Relaxed structures from a DFT study of the gas-phase reaction Ru(tmm)(CO)2 + Si(OH)(CH3)(OSiH3)2 → RuH(OSi(CH3)(OSiH3)2)(tmm)(CO)2; second reactant: a molecular model of a silanol beside a methyl, surface modeled: a low-k organosilicate, tmm: trimethylenemethane

They can include metastable forms and fragments. Learned potentials proposed many of the starting structures.

A free molecule (7 C, 16 H, 5 O, 1 Ru and 3 Si atoms, triplet), relaxed in ωB97X-D3(BJ):
32
pbc="F F F"
Ru 0.291 1.437 0.647
C -2.144 2.731 -0.99
H -2.031 3.814 -1.078
H -2.466 2.159 -1.864
C -1.857 2.067 0.25
C -1.92 0.654 0.339
H -2.123 0.171 1.297
H -2.162 0.072 -0.555
C -1.259 2.779 1.363
H -1.575 2.498 2.372
H -1.134 3.858 1.236
C 3.197 -2.285 0.299
H 3.546 -2.013 1.307
H 3.943 -1.932 -0.429
H 3.143 -3.383 0.236
Si 1.549 -1.523 -0.045
O 1.589 0.079 -0.058
O 0.995 -2.043 -1.515
Si 0.559 -1.12 -2.795
H 0.08 -2.025 -3.87
H -0.548 -0.186 -2.444
H 1.698 -0.313 -3.306
O 0.463 -2.083 1.067
Si -0.969 -2.866 1.002
H -1.727 -2.523 -0.23
H -1.775 -2.446 2.18
H -0.771 -4.337 1.051
C 0.184 0.54 2.385
O 0.154 0.095 3.427
C 0.777 2.497 -0.92
O 1.14 3.118 -1.798
H 1.154 2.511 1.439

The reactants' complex (7 C, 16 H, 5 O, 1 Ru and 3 Si atoms, singlet), relaxed in ωB97X-D3(BJ):
32
pbc="F F F"
Ru -0.45 -0.445 -1.52
C -1.222 1.432 -2.376
H -0.678 2.322 -2.049
H -2.311 1.522 -2.396
C -0.586 0.55 -3.312
C 0.832 0.395 -3.08
H 1.376 -0.351 -3.666
H 1.407 1.294 -2.833
C -1.275 -0.684 -3.554
H -0.782 -1.449 -4.161
H -2.367 -0.673 -3.604
C 0.316 -2.195 -1.409
O 0.764 -3.246 -1.408
C -2.074 -0.901 -0.576
O -3.047 -1.152 -0.041
C 1.946 -0.554 3.986
H 1.297 -0.569 4.876
H 2.504 -1.501 3.951
H 2.665 0.272 4.096
Si 0.938 -0.335 2.462
O -0.191 -1.533 2.408
H -0.512 -1.784 1.537
O 1.869 -0.374 1.123
Si 1.644 0.178 -0.416
H -0.095 0.406 -0.158
H 1.916 1.637 -0.472
H 2.711 -0.51 -1.182
O 0.178 1.12 2.476
Si -1.345 1.651 2.762
H -2.267 1.196 1.688
H -1.842 1.148 4.069
H -1.319 3.134 2.78
